Relaxed structures from a DFT study of interstitial Ni at the C core of the basal 30° Shockley partial in SiC (P63mc)

They can include metastable forms and reference structures, such as a clean host or a free molecule. Learned potentials proposed many of the starting structures, and made any amorphous part.

The defect in the dipole's cell (C448NiSi448), relaxed in r2SCAN:
897
Lattice="19.1785 -20.1684 -0.681 18.2296 20.1684 0.7312 0 0 12.3107" pbc="T T T"
C 15.423 -0.335 0.021
C 19.055 -2.835 0.143
Si 20.819 -2.2 0.122
Si 11.832 0.267 0.071
C 17.266 -17.958 0.197
Si 20.83 -17.332 0.203
C 20.898 -5.353 0.236
Si 19.107 -4.73 0.22
C 13.746 -2.87 0.243
C 24.432 -2.8 0.179
Si 15.496 -2.224 0.164
Si 26.208 -2.137 0.194
C 15.549 -15.436 0.287
C 20.883 -15.442 0.254
Si 19.109 -14.809 0.263
C 19.138 -12.914 0.292
C 24.496 -12.919 0.318
Si 15.583 -12.29 0.324
Si 20.922 -12.288 0.293
C 15.592 -10.406 0.321
C 20.931 -10.397 0.302
Si 17.368 -9.773 0.3
Si 22.712 -9.76 0.323
C 17.362 -7.881 0.279
C 22.705 -7.86 0.316
Si 15.583 -7.264 0.294
Si 20.918 -7.244 0.28
C 15.565 -5.379 0.261
Si 13.784 -4.76 0.299
Si 24.473 -4.696 0.275
C 13.804 -12.906 0.364
C 10.256 -10.394 0.428
C 26.286 -10.4 0.386
Si 12.035 -9.777 0.374
C 12.033 -7.895 0.354
Si 10.253 -7.285 0.418
Si 26.284 -7.21 0.392
C 10.252 -5.411 0.431
C 26.28 -5.299 0.357
Si 28.069 -9.766 0.452
C 28.065 -7.854 0.478
Si 8.48 -4.786 0.518
Si 29.894 -4.698 0.544
Si 10.246 -2.297 0.472
C 31.672 -5.35 0.599
C 8.482 -2.909 0.582
C 29.939 -2.802 0.604
C 10.256 -0.468 0.585
C 3.22 -2.843 0.677
Si 5.001 -2.222 0.668
Si 31.751 -2.192 0.692
Si 8.623 0.291 0.689
C 5.086 -0.325 0.766
C 31.877 -0.298 0.84
Si 3.328 0.313 0.788
Si 35.416 0.321 0.844
Si 30.14 0.343 0.911
C 3.422 2.204 0.884
C 8.809 2.155 1.008
C 30.2 2.241 1.026
Si 7.031 2.812 0.953
Si 33.736 2.844 0.964
C 7.077 4.702 1.006
Si 5.294 5.348 0.972
Si 7.108 7.865 1.044
Si 28.478 2.97 1.141
Si 10.696 5.298 1.126
Si 32.015 5.373 1.07
C 10.688 7.213 1.127
C 12.502 4.693 1.246
C 28.488 4.825 1.163
Si 26.708 5.418 1.239
C 26.707 7.295 1.232
Si 12.471 7.854 1.204
Si 28.486 7.902 1.173
C 12.463 9.755 1.216
Si 24.924 10.395 1.23
C 24.926 12.276 1.228
Si 12.471 12.924 1.249
C 24.998 2.251 1.312
Si 12.542 2.799 1.323
C 17.865 4.726 1.35
C 23.181 4.752 1.318
Si 16.077 5.35 1.318
Si 21.403 5.371 1.337
C 16.051 7.247 1.279
C 21.382 7.263 1.307
Si 17.827 7.876 1.301
Si 23.152 7.895 1.284
C 17.816 9.765 1.292
C 23.147 9.774 1.268
Si 14.247 10.39 1.261
Si 19.595 10.398 1.294
C 14.252 12.291 1.284
C 19.601 12.292 1.305
Si 17.826 12.915 1.312
Si 23.157 12.907 1.276
C 17.851 14.805 1.346
C 23.172 14.791 1.31
Si 16.079 15.438 1.343
Si 21.409 15.431 1.346
Si 25.073 0.352 1.433
C 14.365 2.193 1.398
C 19.709 2.215 1.418
Si 17.921 2.836 1.413
Si 23.223 2.864 1.366
C 16.13 17.334 1.406
Si 17.919 17.963 1.426
C 23.344 -0.298 1.519
Si 14.553 0.298 1.544
Si 19.81 0.32 1.52
C 17.998 19.859 1.505
C 12.856 -0.362 1.588
C 18.062 -0.321 1.551
C 19.926 -17.959 1.727
Si 18.162 -17.329 1.744
C 16.398 -2.848 1.71
C 21.732 -2.823 1.685
Si 18.153 -2.21 1.668
Si 23.502 -2.182 1.682
C 18.211 -15.44 1.796
Si 16.443 -14.806 1.825
Si 21.784 -14.811 1.803
C 21.814 -12.913 1.831
Si 18.249 -12.29 1.835
C 18.259 -10.403 1.838
Si 20.037 -9.767 1.837
C 14.702 -7.892 1.843
C 20.031 -7.872 1.821
Si 18.248 -7.254 1.811
C 18.228 -5.366 1.771
C 23.582 -5.334 1.816
Si 16.444 -4.742 1.781
Si 21.783 -4.718 1.769
C 27.206 -2.721 1.814
Si 12.868 -2.247 1.789
C 16.469 -12.914 1.854
Si 12.922 -12.278 1.913
Si 23.601 -12.287 1.853
C 12.928 -10.402 1.905
C 23.607 -10.392 1.87
Si 14.705 -9.778 1.865
Si 25.391 -9.757 1.915
C 25.387 -7.846 1.92
Si 12.923 -7.283 1.88
Si 23.597 -7.229 1.859
C 12.916 -5.407 1.861
Si 27.19 -4.654 1.902
Si 9.363 -9.779 1.975
C 9.361 -7.904 1.963
Si 7.586 -7.286 2.028
Si 28.964 -7.223 2.035
Si 11.141 -4.801 1.96
C 11.128 -2.922 1.998
C 7.59 -5.414 2.057
C 28.975 -5.317 2.052
Si 5.831 -4.758 2.12
Si 29.05 -2.16 2.144
Si 32.58 -4.722 2.162
C 5.857 -2.864 2.189
C 32.63 -2.825 2.231
Si 7.638 -2.272 2.159
Si 2.345 -2.209 2.228
Si 34.429 -2.201 2.271
C 7.752 -0.366 2.284
C 2.418 -0.313 2.305
Si 0.663 0.319 2.324
Si 5.986 0.299 2.323
Si 27.634 0.549 2.346
C 34.517 -0.306 2.371
Si 32.759 0.329 2.405
Si 4.329 2.829 2.443
C 29.272 -0.294 2.456
C 6.109 2.189 2.465
C 32.842 2.218 2.498
C 4.385 4.721 2.496
Ni 9.954 -0.421 2.56
Si 9.777 2.721 2.625
Si 31.09 2.86 2.567
C 9.788 4.646 2.634
C 31.123 4.748 2.615
Si 7.996 5.317 2.567
C 8.005 7.228 2.589
C 27.618 2.368 2.704
Si 29.368 5.416 2.694
C 29.375 7.292 2.703
Si 9.791 7.853 2.655
C 9.785 9.758 2.681
Si 11.568 10.394 2.746
Si 25.851 2.917 2.822
C 25.826 4.789 2.796
Si 13.395 5.332 2.792
Si 24.053 5.395 2.842
C 13.374 7.233 2.758
C 18.719 7.255 2.846
C 24.041 7.28 2.82
Si 15.153 7.867 2.807
Si 20.492 7.883 2.844
Si 25.816 7.9 2.777
C 15.143 9.76 2.806
C 20.484 9.769 2.831
C 25.813 9.774 2.761
Si 16.924 10.394 2.829
Si 22.26 10.4 2.812
C 11.568 12.302 2.773
C 16.93 12.291 2.846
C 22.265 12.289 2.817
Si 15.151 12.915 2.833
Si 20.493 12.914 2.845
C 11.64 2.165 2.863
C 22.358 2.229 2.924
Si 15.246 2.825 2.932
Si 20.579 2.847 2.944
C 15.192 4.715 2.859
C 20.527 4.735 2.887
Si 18.745 5.36 2.882
C 15.176 14.808 2.866
C 20.515 14.801 2.878
Si 18.747 15.436 2.895
C 26.053 -0.248 2.987
Si 22.448 0.335 3.038
C 17.046 2.207 2.963
C 18.793 17.33 2.954
C 15.437 -0.335 3.112
C 20.703 -0.312 3.08
Si 11.938 0.282 3.067
Si 17.171 0.311 3.078
C 19.054 -2.835 3.224
Si 15.51 -2.225 3.243
Si 20.817 -2.199 3.202
C 17.265 -17.957 3.273
Si 20.825 -17.33 3.28
C 20.881 -15.439 3.332
Si 19.107 -14.808 3.341
C 15.573 -5.384 3.338
C 20.898 -5.354 3.315
Si 19.107 -4.73 3.299
C 13.768 -2.88 3.32
C 24.448 -2.787 3.256
Si 26.236 -2.118 3.277
C 15.55 -15.435 3.364
C 13.804 -12.907 3.441
C 19.137 -12.913 3.37
C 24.493 -12.915 3.395
Si 15.583 -12.292 3.401
Si 20.921 -12.287 3.371
C 15.593 -10.409 3.399
C 20.93 -10.397 3.38
Si 17.369 -9.775 3.378
Si 22.712 -9.761 3.402
C 12.034 -7.904 3.431
C 17.366 -7.883 3.357
C 22.705 -7.861 3.394
Si 15.587 -7.268 3.371
Si 20.918 -7.244 3.359
C 26.282 -5.298 3.433
Si 13.795 -4.771 3.376
Si 24.479 -4.689 3.352
C 10.255 -10.395 3.506
C 26.286 -10.4 3.464
Si 12.036 -9.783 3.451
Si 28.069 -9.765 3.529
Si 10.251 -7.304 3.491
Si 26.284 -7.21 3.468
C 10.246 -5.439 3.504
C 28.066 -7.853 3.555
Si 8.466 -4.821 3.599
Si 29.893 -4.7 3.627
Si 10.223 -2.405 3.633
C 31.671 -5.35 3.677
C 8.449 -2.957 3.675
C 29.935 -2.803 3.694
Si 4.986 -2.223 3.744
C 3.211 -2.845 3.754
Si 31.747 -2.187 3.777
C 5.055 -0.324 3.829
C 31.858 -0.294 3.936
Si 3.308 0.315 3.856
Si 35.418 0.321 3.921
Si 8.467 0.354 3.98
Si 30.1 0.351 4.006
C 3.415 2.207 3.962
Si 7.009 2.835 4.043
Si 33.736 2.845 4.041
Si 5.287 5.356 4.05
C 8.791 2.187 4.123
C 30.203 2.239 4.11
C 7.069 4.716 4.085
Si 32.015 5.372 4.147
Si 7.107 7.865 4.122
Si 28.473 2.926 4.228
C 28.484 4.801 4.244
Si 10.697 5.301 4.201
C 10.688 7.215 4.203
C 12.501 4.694 4.325
Si 26.71 5.413 4.317
C 26.707 7.291 4.31
Si 12.472 7.855 4.281
Si 28.485 7.902 4.251
C 12.463 9.756 4.293
C 23.147 9.773 4.345
Si 14.247 10.391 4.339
Si 24.924 10.394 4.308
C 24.925 12.275 4.307
Si 12.471 12.924 4.327
C 10.004 -0.628 4.448
C 24.998 2.261 4.387
Si 12.541 2.802 4.406
Si 23.224 2.865 4.442
C 17.865 4.726 4.429
C 23.18 4.752 4.396
Si 16.077 5.35 4.397
Si 21.403 5.372 4.415
C 16.051 7.247 4.357
C 21.382 7.263 4.385
Si 17.827 7.876 4.379
Si 23.151 7.894 4.361
C 17.816 9.765 4.37
Si 19.595 10.398 4.372
C 14.252 12.292 4.362
C 19.602 12.292 4.382
Si 17.826 12.915 4.39
Si 23.156 12.904 4.353
C 17.851 14.804 4.423
C 23.169 14.787 4.387
Si 16.079 15.438 4.421
Si 21.405 15.429 4.423
Si 25.113 0.369 4.494
C 14.357 2.188 4.474
C 19.708 2.215 4.498
Si 17.92 2.836 4.493
C 16.13 17.333 4.482
Si 17.918 17.963 4.503
C 18.06 -0.322 4.639
C 23.363 -0.289 4.58
Si 14.522 0.29 4.617
Si 19.807 0.32 4.604
C 17.998 19.859 4.582
C 12.796 -0.374 4.658
C 19.925 -17.958 4.806
Si 18.16 -17.329 4.822
Si 21.785 -4.716 4.846
C 16.398 -2.848 4.795
C 21.735 -2.82 4.761
Si 18.154 -2.211 4.751
Si 23.506 -2.174 4.755
C 18.211 -15.439 4.875
Si 16.442 -14.806 4.904
Si 21.781 -14.806 4.882
C 16.468 -12.914 4.933
C 21.812 -12.91 4.909
Si 18.248 -12.29 4.913
Si 23.601 -12.289 4.933
C 18.259 -10.403 4.917
C 23.607 -10.393 4.949
Si 14.708 -9.783 4.943
Si 20.037 -9.768 4.916
C 14.709 -7.901 4.92
C 20.031 -7.873 4.9
Si 18.248 -7.255 4.89
Si 23.597 -7.229 4.936
C 12.934 -5.433 4.936
C 18.228 -5.367 4.851
C 23.583 -5.334 4.89
Si 16.445 -4.742 4.861
C 27.197 -2.731 4.895
Si 12.872 -2.274 4.851
Si 12.923 -12.279 4.991
C 12.928 -10.403 4.984
Si 25.392 -9.757 4.993
C 9.36 -7.906 5.045
C 25.387 -7.845 4.997
Si 12.933 -7.298 4.957
Si 11.158 -4.863 5.028
Si 27.188 -4.657 4.981
Si 9.363 -9.781 5.055
Si 7.583 -7.291 5.111
Si 28.964 -7.224 5.113
C 7.583 -5.421 5.143
C 28.972 -5.321 5.13
C 11.175 -3.034 5.053
Si 5.823 -4.762 5.198
Si 32.582 -4.723 5.239
Si 7.594 -2.261 5.229
Si 29.021 -2.148 5.223
C 5.834 -2.872 5.266
C 32.635 -2.828 5.306
Si 2.343 -2.209 5.308
Si 34.431 -2.201 5.348
C 7.559 -0.355 5.397
C 2.419 -0.312 5.388
C 34.525 -0.307 5.446
Si 0.662 0.319 5.405
Si 5.88 0.312 5.414
C 29.161 -0.263 5.517
Si 32.771 0.33 5.474
C 6.084 2.198 5.544
Si 4.317 2.84 5.524
C 32.846 2.22 5.576
Si 31.094 2.862 5.641
C 4.379 4.728 5.574
Si 7.997 5.319 5.646
Si 9.791 2.755 5.71
C 9.793 4.662 5.713
C 31.124 4.75 5.692
C 8.005 7.228 5.667
Si 9.791 7.853 5.733
C 27.59 2.372 5.777
Si 29.369 5.418 5.763
C 13.373 7.234 5.836
C 29.375 7.294 5.778
C 9.785 9.758 5.758
C 25.812 9.773 5.839
Si 11.568 10.395 5.823
C 11.629 2.153 5.931
Si 25.836 2.927 5.897
C 15.189 4.713 5.936
C 25.82 4.796 5.876
Si 13.394 5.333 5.871
Si 24.049 5.398 5.92
C 18.72 7.255 5.924
C 24.039 7.281 5.898
Si 15.153 7.867 5.885
Si 20.492 7.883 5.922
Si 25.815 7.9 5.855
C 15.142 9.76 5.884
C 20.484 9.769 5.909
Si 16.924 10.394 5.907
Si 22.26 10.4 5.89
C 11.568 12.302 5.851
C 16.93 12.291 5.923
C 22.265 12.289 5.896
Si 15.152 12.915 5.911
Si 20.493 12.913 5.923
C 15.178 14.807 5.944
C 10.201 -0.547 5.981
C 25.948 -0.285 6.043
C 17.038 2.205 6.041
C 22.361 2.229 6.002
Si 15.239 2.822 6.01
Si 20.58 2.846 6.022
C 20.528 4.735 5.965
Si 18.745 5.36 5.96
C 20.514 14.801 5.957
Si 18.746 15.435 5.973
C 18.791 17.33 6.033
Si 11.859 0.261 6.139
Si 22.46 0.335 6.108
Si 27.589 0.553 6.14
C 15.4 -0.335 6.193
C 20.711 -0.312 6.157
Si 17.15 0.31 6.157
C 19.056 -2.835 6.304
C 24.433 -2.8 6.335
Si 15.499 -2.224 6.324
Si 20.82 -2.2 6.28
Si 26.208 -2.137 6.349
C 17.265 -17.957 6.353
Si 20.824 -17.329 6.36
C 15.549 -15.436 6.443
C 20.88 -15.439 6.411
Si 19.107 -14.807 6.419
C 19.137 -12.913 6.448
Si 20.921 -12.288 6.45
C 17.364 -7.882 6.436
Si 15.585 -7.266 6.449
Si 20.918 -7.244 6.437
C 15.568 -5.381 6.417
C 20.898 -5.354 6.392
Si 19.107 -4.73 6.377
Si 24.473 -4.696 6.43
C 13.753 -2.87 6.402
C 13.804 -12.906 6.52
C 24.498 -12.923 6.473
Si 15.583 -12.291 6.481
C 15.592 -10.408 6.479
C 20.93 -10.397 6.459
C 26.286 -10.4 6.542
Si 12.036 -9.781 6.531
Si 17.369 -9.774 6.456
Si 22.712 -9.761 6.48
C 12.033 -7.901 6.509
C 22.706 -7.86 6.472
Si 26.284 -7.21 6.547
C 26.28 -5.299 6.513
Si 13.788 -4.765 6.454
Si 10.258 -2.362 6.537
C 10.255 -10.396 6.586
Si 28.069 -9.765 6.608
C 28.065 -7.854 6.633
Si 10.25 -7.302 6.575
C 10.246 -5.436 6.582
Si 8.476 -4.798 6.666
Si 29.894 -4.698 6.7
C 8.483 -2.916 6.717
C 31.672 -5.35 6.754
C 3.209 -2.846 6.835
C 29.939 -2.801 6.76
Si 4.982 -2.222 6.827
Si 31.752 -2.192 6.848
Si 8.637 0.244 6.842
C 5.034 -0.326 6.938
C 31.878 -0.298 6.995
Si 3.297 0.316 6.953
Si 35.415 0.321 7.001
C 3.412 2.207 7.043
Si 30.141 0.343 7.067
Si 7.04 2.793 7.112
Si 33.735 2.845 7.12
Si 5.297 5.343 7.127
C 8.841 2.117 7.169
C 30.2 2.241 7.181
C 7.085 4.689 7.16
Si 32.014 5.372 7.226
Si 7.109 7.865 7.2
Si 28.478 2.97 7.297
C 28.489 4.825 7.318
Si 10.698 5.305 7.282
C 10.689 7.218 7.282
Si 28.486 7.9 7.329
C 12.498 4.692 7.4
Si 26.708 5.418 7.395
C 16.051 7.246 7.434
C 26.706 7.294 7.388
Si 12.472 7.856 7.36
Si 23.152 7.894 7.439
C 12.463 9.756 7.371
C 17.816 9.765 7.448
C 23.146 9.773 7.424
Si 14.247 10.391 7.417
Si 19.595 10.398 7.45
Si 24.924 10.393 7.388
C 14.252 12.292 7.439
C 24.924 12.273 7.388
Si 12.471 12.924 7.405
Si 23.155 12.904 7.433
C 24.998 2.251 7.468
Si 12.531 2.798 7.481
Si 23.224 2.864 7.522
C 17.864 4.725 7.505
C 23.181 4.752 7.474
Si 16.075 5.349 7.474
Si 21.403 5.372 7.493
C 21.382 7.263 7.463
Si 17.826 7.876 7.456
C 19.601 12.291 7.461
Si 17.826 12.915 7.468
C 17.85 14.804 7.502
C 23.168 14.788 7.468
Si 16.079 15.438 7.499
Si 21.404 15.429 7.503
Si 25.075 0.352 7.588
C 14.346 2.191 7.553
C 19.706 2.215 7.574
Si 17.917 2.835 7.57
C 16.129 17.333 7.562
Si 17.917 17.963 7.582
C 12.72 -0.358 7.746
C 18.051 -0.322 7.712
C 23.345 -0.298 7.675
Si 14.476 0.295 7.701
Si 19.804 0.319 7.678
C 17.995 19.859 7.663
C 21.733 -2.824 7.841
Si 18.149 -2.211 7.828
Si 23.503 -2.182 7.838
C 19.924 -17.958 7.885
Si 18.16 -17.328 7.9
C 18.226 -5.366 7.928
Si 16.441 -4.74 7.938
Si 21.783 -4.718 7.925
C 16.392 -2.846 7.872
Si 12.842 -2.247 7.93
C 18.211 -15.439 7.953
Si 16.442 -14.806 7.982
Si 21.787 -14.812 7.958
C 16.468 -12.914 8.011
C 21.815 -12.914 7.986
Si 18.249 -12.29 7.991
Si 23.603 -12.292 8.01
C 18.258 -10.402 7.995
C 23.608 -10.395 8.026
Si 14.703 -9.776 8.021
Si 20.037 -9.767 7.994
C 14.698 -7.888 7.997
C 20.03 -7.872 7.977
Si 12.919 -7.277 8.034
Si 18.247 -7.254 7.968
Si 23.597 -7.229 8.015
C 12.908 -5.398 8.014
C 23.582 -5.334 7.971
C 27.207 -2.721 7.969
Si 12.922 -12.278 8.07
C 12.927 -10.401 8.062
Si 9.363 -9.778 8.135
Si 25.392 -9.758 8.071
C 9.361 -7.902 8.125
C 25.387 -7.846 8.075
Si 11.13 -4.794 8.094
Si 27.191 -4.654 8.058
C 11.106 -2.907 8.095
Si 7.587 -7.281 8.186
Si 28.964 -7.223 8.19
C 7.593 -5.406 8.214
C 28.975 -5.317 8.207
Si 5.833 -4.754 8.273
Si 32.58 -4.722 8.318
C 5.863 -2.861 8.335
Si 7.644 -2.261 8.296
Si 29.051 -2.16 8.3
C 32.63 -2.825 8.386
Si 2.343 -2.209 8.387
Si 34.428 -2.201 8.428
C 7.755 -0.367 8.393
C 2.409 -0.313 8.473
C 34.517 -0.306 8.528
Si 0.658 0.319 8.486
Si 5.989 0.292 8.461
Si 27.635 0.549 8.501
C 29.273 -0.294 8.611
Si 32.759 0.329 8.561
C 6.114 2.18 8.617
Si 4.335 2.825 8.598
C 32.842 2.218 8.654
Si 31.089 2.86 8.723
C 4.388 4.717 8.65
Si 8 5.313 8.722
C 8.006 7.225 8.744
Si 9.79 2.733 8.781
C 9.791 4.651 8.786
C 31.123 4.748 8.771
Si 29.368 5.416 8.85
Si 9.791 7.853 8.811
C 9.785 9.758 8.836
C 27.619 2.368 8.86
Si 13.393 5.33 8.948
C 13.373 7.233 8.913
C 29.375 7.293 8.86
Si 25.816 7.901 8.933
C 25.814 9.774 8.918
Si 11.568 10.395 8.901
C 11.568 12.302 8.928
C 11.627 2.16 9.015
Si 25.851 2.917 8.978
C 15.189 4.713 9.013
C 20.527 4.735 9.042
C 25.826 4.789 8.952
Si 18.745 5.36 9.037
Si 24.053 5.395 8.997
C 18.72 7.255 9.001
C 24.041 7.28 8.976
Si 15.153 7.867 8.962
Si 20.492 7.883 8.999
C 15.142 9.76 8.961
C 20.484 9.769 8.987
Si 16.924 10.394 8.985
Si 22.26 10.401 8.968
C 16.93 12.291 9.001
C 22.265 12.289 8.975
Si 15.151 12.915 8.989
Si 20.493 12.914 9.001
C 15.176 14.808 9.022
C 20.514 14.801 9.036
C 26.054 -0.248 9.142
C 17.036 2.205 9.118
C 22.357 2.229 9.079
Si 15.236 2.822 9.088
Si 20.578 2.847 9.098
Si 18.746 15.435 9.051
C 18.791 17.329 9.112
C 20.703 -0.313 9.233
Si 17.141 0.309 9.228
Si 22.448 0.334 9.192
C 15.385 -0.333 9.263
Si 11.823 0.279 9.267
C 17.265 -17.957 9.43
Si 20.831 -17.332 9.435
C 19.053 -2.836 9.379
C 24.449 -2.788 9.411
Si 15.486 -2.223 9.398
Si 20.817 -2.2 9.357
Si 26.236 -2.118 9.433
C 15.549 -15.435 9.52
C 20.884 -15.442 9.487
Si 19.109 -14.809 9.496
C 19.138 -12.914 9.525
Si 20.923 -12.289 9.526
C 20.93 -10.398 9.535
Si 17.367 -9.772 9.533
C 17.361 -7.88 9.513
C 22.705 -7.862 9.549
Si 15.581 -7.262 9.526
Si 20.918 -7.244 9.514
C 15.561 -5.376 9.493
C 20.897 -5.354 9.47
Si 13.779 -4.755 9.532
Si 19.106 -4.73 9.454
Si 24.479 -4.689 9.507
C 13.735 -2.862 9.475
C 13.804 -12.906 9.598
C 24.497 -12.922 9.551
Si 15.583 -12.289 9.557
C 15.591 -10.405 9.555
C 26.286 -10.401 9.619
Si 12.035 -9.776 9.608
Si 22.712 -9.762 9.557
C 12.032 -7.894 9.587
Si 10.253 -7.284 9.649
Si 26.284 -7.21 9.624
C 26.283 -5.299 9.588
C 10.232 -0.503 9.638
C 10.255 -10.392 9.663
Si 28.069 -9.766 9.685
C 28.066 -7.854 9.71
C 10.25 -5.409 9.656
Si 8.476 -4.791 9.749
Si 10.235 -2.329 9.676
C 31.671 -5.35 9.832
Si 29.892 -4.7 9.782
C 8.476 -2.919 9.809
C 29.935 -2.803 9.85
C 3.22 -2.844 9.909
Si 5.001 -2.222 9.897
Si 31.746 -2.188 9.933
C 5.08 -0.326 9.983
Si 3.325 0.312 10.014
Si 8.635 0.268 9.995
C 31.857 -0.294 10.092
Si 35.417 0.321 10.079
C 3.422 2.203 10.116
Si 30.1 0.351 10.162
Si 7.041 2.801 10.191
Si 33.735 2.845 10.197
C 7.082 4.695 10.239
Si 5.297 5.344 10.205
C 8.828 2.139 10.254
C 30.203 2.239 10.266
Si 32.015 5.373 10.303
Si 7.109 7.863 10.277
Si 28.473 2.926 10.384
C 28.484 4.801 10.4
Si 10.697 5.301 10.357
C 10.688 7.216 10.358
Si 12.471 7.855 10.437
Si 28.486 7.904 10.407
C 12.463 9.756 10.448
C 24.998 2.261 10.542
C 12.5 4.692 10.479
Si 26.71 5.413 10.473
C 16.051 7.246 10.511
C 21.382 7.264 10.54
C 26.708 7.292 10.465
Si 17.826 7.876 10.534
Si 23.152 7.895 10.516
C 17.816 9.765 10.526
C 23.148 9.775 10.501
Si 14.247 10.391 10.494
Si 19.595 10.398 10.527
Si 24.925 10.398 10.464
C 14.252 12.291 10.517
C 19.601 12.291 10.538
C 24.927 12.279 10.463
Si 12.471 12.924 10.483
Si 17.826 12.914 10.546
Si 23.157 12.908 10.509
C 23.173 14.792 10.543
Si 25.113 0.369 10.649
C 14.35 2.192 10.633
Si 12.532 2.797 10.565
Si 17.918 2.836 10.646
Si 23.224 2.865 10.597
C 17.864 4.725 10.582
C 23.181 4.753 10.551
Si 16.076 5.349 10.55
Si 21.403 5.372 10.57
C 17.85 14.804 10.58
Si 16.079 15.438 10.577
Si 21.409 15.431 10.579
C 16.13 17.333 10.639
C 23.364 -0.289 10.734
C 19.707 2.215 10.651
Si 17.918 17.963 10.66
C 17.996 19.859 10.742
C 18.055 -0.323 10.781
Si 14.487 0.297 10.788
Si 19.804 0.319 10.752
C 16.389 -2.847 10.944
C 21.736 -2.82 10.915
Si 18.147 -2.211 10.901
Si 23.507 -2.174 10.91
C 12.744 -0.355 10.853
C 19.929 -17.96 10.961
Si 18.163 -17.33 10.977
C 18.212 -15.44 11.03
Si 21.786 -14.811 11.036
Si 18.246 -7.253 11.045
C 18.224 -5.366 11.005
C 23.583 -5.334 11.045
Si 16.439 -4.74 11.014
Si 21.785 -4.716 11.001
Si 12.844 -2.243 11.019
Si 16.443 -14.807 11.059
C 16.469 -12.914 11.088
C 21.815 -12.913 11.064
Si 12.922 -12.276 11.146
Si 18.249 -12.29 11.068
Si 23.603 -12.29 11.087
C 12.927 -10.399 11.139
C 18.258 -10.402 11.071
C 23.608 -10.394 11.103
Si 14.703 -9.775 11.098
Si 20.037 -9.768 11.07
Si 25.392 -9.757 11.148
C 14.699 -7.888 11.076
C 20.029 -7.872 11.055
Si 12.92 -7.276 11.113
Si 23.597 -7.229 11.091
C 12.909 -5.4 11.093
Si 27.188 -4.657 11.136
C 27.197 -2.731 11.05
Si 9.364 -9.773 11.211
C 9.364 -7.893 11.2
C 25.387 -7.846 11.153
Si 11.134 -4.791 11.185
C 11.114 -2.919 11.202
Si 7.588 -7.279 11.264
Si 28.964 -7.224 11.268
C 7.594 -5.405 11.295
C 28.972 -5.321 11.286
Si 5.833 -4.754 11.352
Si 32.581 -4.724 11.395
C 5.86 -2.863 11.417
Si 7.635 -2.253 11.382
Si 29.021 -2.148 11.379
C 32.635 -2.828 11.462
Si 2.352 -2.209 11.462
Si 34.431 -2.201 11.504
C 7.689 -0.358 11.48
C 2.432 -0.313 11.543
Si 5.965 0.299 11.541
C 34.523 -0.307 11.602
Si 0.67 0.318 11.561
Si 32.77 0.33 11.63
C 29.161 -0.263 11.672
C 6.105 2.188 11.694
C 32.845 2.22 11.731
Si 4.332 2.83 11.675
C 4.386 4.72 11.728
Si 31.094 2.862 11.797
C 31.124 4.75 11.847
Si 7.999 5.316 11.8
C 8.005 7.226 11.822
C 27.59 2.371 11.933
Si 9.791 2.743 11.858
C 9.792 4.657 11.865
Si 29.369 5.419 11.919
C 29.376 7.294 11.933
Si 9.791 7.851 11.889
C 9.785 9.757 11.914
C 25.82 4.796 12.031
Si 13.394 5.332 12.025
C 13.373 7.234 11.99
Si 15.153 7.867 12.04
Si 25.816 7.902 12.01
C 15.142 9.76 12.039
C 25.815 9.776 11.994
Si 11.568 10.394 11.979
Si 22.26 10.401 12.045
C 11.568 12.301 12.006
C 11.628 2.158 12.097
Si 25.836 2.927 12.052
C 15.191 4.716 12.09
C 20.528 4.735 12.12
Si 18.745 5.36 12.115
Si 24.05 5.399 12.075
C 18.72 7.255 12.079
C 24.04 7.283 12.053
Si 20.492 7.883 12.077
C 20.484 9.77 12.064
Si 16.924 10.394 12.062
C 16.93 12.291 12.079
C 22.266 12.29 12.051
Si 15.151 12.915 12.066
Si 20.494 12.915 12.078
C 15.177 14.807 12.099
C 20.516 14.802 12.112
Si 18.748 15.436 12.128
C 25.947 -0.285 12.198
C 17.043 2.207 12.194
C 22.361 2.229 12.156
Si 15.243 2.826 12.164
Si 20.58 2.846 12.176
C 18.796 17.331 12.188
C 20.71 -0.312 12.307
Si 17.162 0.311 12.301
Si 22.459 0.335 12.261
Si 27.589 0.553 12.296
